Relaxed structures: Pb(111) on HfO2(110) (polar orthorhombic hafnia structure)

The metal film is strained to fit the substrate, and the learned potential PET-MAD placed it. DFT then relaxed the substrate's upper half and the film's two nearest planes, with the rest of the film rigid.

The strained film alone (44 Pb atoms), relaxed in r2SCAN+rVV10:
44
Lattice="-7.2482 5.0449 0 -7.2482 -10.0897 0 0 0 32.036" pbc="T T F"
Pb -8.017 -9.382 17.648
Pb -9.967 -6.627 17.643
Pb -11.95 -3.878 17.633
Pb -8.654 -3.415 17.629
Pb -5.365 -2.968 17.639
Pb -2.064 -2.507 17.646
Pb -10.643 -0.663 17.588
Pb -7.358 -0.214 17.617
Pb -4.078 0.239 17.646
Pb -6.022 3.006 17.616
Pb -6.666 -6.184 17.65
Pb -6.466 -8.02 20.433
Pb -11.738 -5.718 20.38
Pb -8.447 -5.262 20.418
Pb -5.151 -4.808 20.427
Pb -10.423 -2.507 20.372
Pb -7.126 -2.051 20.404
Pb -3.829 -1.595 20.4
Pb -9.098 0.698 20.431
Pb -5.797 1.155 20.393
Pb -2.506 1.615 20.428
Pb -7.781 3.903 20.418
Pb -8.244 -7.189 23.489
Pb -4.95 -6.73 23.489
Pb -13.516 -4.896 23.489
Pb -10.221 -4.437 23.489
Pb -6.926 -3.979 23.489
Pb -3.632 -3.52 23.489
Pb -8.903 -1.227 23.489
Pb -5.609 -0.768 23.489
Pb -2.314 -0.31 23.489
Pb -7.585 1.984 23.489
Pb -4.291 2.442 23.489
Pb -8.025 -9.176 26.349
Pb -10.001 -6.424 26.349
Pb -6.707 -5.966 26.349
Pb -11.978 -3.673 26.349
Pb -8.684 -3.214 26.349
Pb -5.389 -2.756 26.349
Pb -2.094 -2.297 26.349
Pb -10.66 -0.462 26.349
Pb -7.366 -0.004 26.349
Pb -4.071 0.455 26.349
Pb -6.048 3.207 26.349

The substrate's slab alone (36 Hf and 72 O atoms), relaxed in r2SCAN+rVV10:
108
Lattice="-7.2482 5.0449 0 -7.2482 -10.0897 0 0 0 32.036" pbc="T T F"
O -6.848 -6.695 5.515
O -9.702 -3.844 5.5
O -6.848 -1.65 5.515
O -9.702 1.201 5.5
O -2.454 1.201 5.5
O -6.848 3.395 5.515
O -9.609 -6.276 5.671
O -9.609 -1.231 5.671
O -2.361 -1.231 5.671
Hf -11.287 -5.038 5.947
Hf -4.039 -5.038 5.947
Hf -4.039 0.007 5.947
Hf -7.954 -5.118 5.973
O -13.192 -4.218 6.04
O -5.944 -4.218 6.04
Hf -7.954 -0.073 5.973
Hf -0.706 -0.073 5.973
O -5.943 0.827 6.04
O -11.689 -6.856 6.796
O -11.689 -1.811 6.796
O -4.441 -1.812 6.796
Hf -9.733 -7.581 7.228
Hf -6.286 -7.548 7.247
Hf -9.733 -2.536 7.228
Hf -6.286 -2.503 7.247
Hf -2.484 -2.536 7.228
Hf -6.286 2.542 7.247
O -8.044 -8.823 7.596
O -8.044 -3.778 7.596
O -8.044 1.267 7.596
O -8.005 -6.28 7.702
O -10.879 -4.327 7.706
O -3.631 -4.327 7.706
O -8.005 -1.235 7.702
O -3.631 0.718 7.706
O -8.005 3.81 7.702
O -10.331 -6.873 9.101
O -13.146 -3.79 9.059
O -5.897 -3.79 9.059
O -10.331 -1.828 9.101
O -3.083 -1.828 9.101
O -5.897 1.255 9.059
O -5.811 -6.303 9.154
O -5.811 -1.258 9.154
O -5.811 3.787 9.154
Hf -7.611 -5.029 9.394
Hf -7.611 0.016 9.394
Hf -0.362 0.016 9.394
Hf -11.4 -5.067 9.566
Hf -4.152 -5.067 9.566
Hf -4.152 -0.022 9.566
O -9.432 -4.352 9.977
O -9.432 0.693 9.977
O -2.184 0.693 9.977
O -7.925 -6.874 10.413
O -7.925 -1.83 10.413
O -7.925 3.215 10.413
Hf -5.964 -7.589 10.815
Hf -5.964 -2.544 10.815
Hf -5.964 2.501 10.815
Hf -9.755 -7.55 10.987
Hf -9.755 -2.505 10.987
Hf -2.507 -2.505 10.987
O -11.555 -3.78 11.227
O -4.307 -3.78 11.227
O -4.307 1.264 11.227
O -7.035 -9.395 11.28
O -11.469 -6.312 11.321
O -7.035 -4.35 11.28
O -11.469 -1.267 11.321
O -4.221 -1.267 11.321
O -7.035 0.694 11.28
O -6.484 -6.848 12.676
O -9.361 -3.756 12.678
O -6.484 -1.803 12.676
O -9.361 1.289 12.678
O -2.113 1.289 12.678
O -6.484 3.242 12.676
O -9.322 -6.298 12.784
O -9.322 -1.254 12.784
O -2.074 -1.254 12.784
Hf -11.079 -5.023 13.134
Hf -3.831 -5.023 13.134
Hf -3.831 0.022 13.134
Hf -7.632 -5.057 13.153
Hf -7.632 -0.012 13.153
Hf -0.384 -0.012 13.153
O -12.924 -4.332 13.584
O -5.676 -4.332 13.584
O -5.676 0.713 13.584
O -11.421 -6.738 14.342
O -11.421 -1.693 14.342
O -4.173 -1.693 14.342
Hf -9.412 -7.639 14.407
Hf -6.078 -7.559 14.434
Hf -9.412 -2.594 14.407
Hf -2.164 -2.594 14.407
Hf -6.078 -2.514 14.434
Hf -6.078 2.53 14.434
O -7.757 -8.797 14.709
O -7.757 -3.752 14.709
O -7.757 1.293 14.709
O -7.664 -6.364 14.882
O -10.518 -4.17 14.865
O -3.27 -4.17 14.865
O -7.664 -1.319 14.882
O -3.27 0.875 14.865
O -7.664 3.726 14.882

The strained film alone (44 Pb atoms), relaxed in r2SCAN+rVV10:
44
Lattice="-7.2482 5.0449 0 -7.2482 -10.0897 0 0 0 32.036" pbc="T T F"
Pb -7.474 -9.168 17.023
Pb -9.451 -6.416 17.023
Pb -6.157 -5.957 17.023
Pb -11.428 -3.664 17.023
Pb -8.133 -3.206 17.023
Pb -4.839 -2.747 17.023
Pb -10.11 -0.454 17.023
Pb -6.816 0.005 17.023
Pb -3.521 0.463 17.023
Pb -8.792 2.756 17.023
Pb -5.498 3.215 17.023
Pb -9.194 -8.345 19.787
Pb -5.899 -7.887 19.787
Pb -11.171 -5.594 19.787
Pb -7.876 -5.135 19.787
Pb -4.581 -4.676 19.787
Pb -9.853 -2.383 19.787
Pb -6.558 -1.925 19.787
Pb -3.263 -1.466 19.787
Pb -8.535 0.827 19.787
Pb -5.24 1.286 19.787
Pb -7.217 4.038 19.787
Pb -7.708 -7.052 22.852
Pb -12.979 -4.759 22.852
Pb -9.685 -4.3 22.852
Pb -6.39 -3.841 22.852
Pb -3.095 -3.383 22.852
Pb -11.661 -1.548 22.852
Pb -8.367 -1.09 22.852
Pb -5.072 -0.631 22.852
Pb -1.777 -0.172 22.852
Pb -7.049 2.121 22.852
Pb -3.754 2.579 22.852
Pb -7.488 -9.039 25.712
Pb -9.465 -6.287 25.712
Pb -6.17 -5.829 25.712
Pb -11.442 -3.536 25.712
Pb -8.147 -3.077 25.712
Pb -4.853 -2.618 25.712
Pb -1.558 -2.16 25.712
Pb -10.124 -0.325 25.712
Pb -6.829 0.133 25.712
Pb -3.535 0.592 25.712
Pb -5.511 3.344 25.712
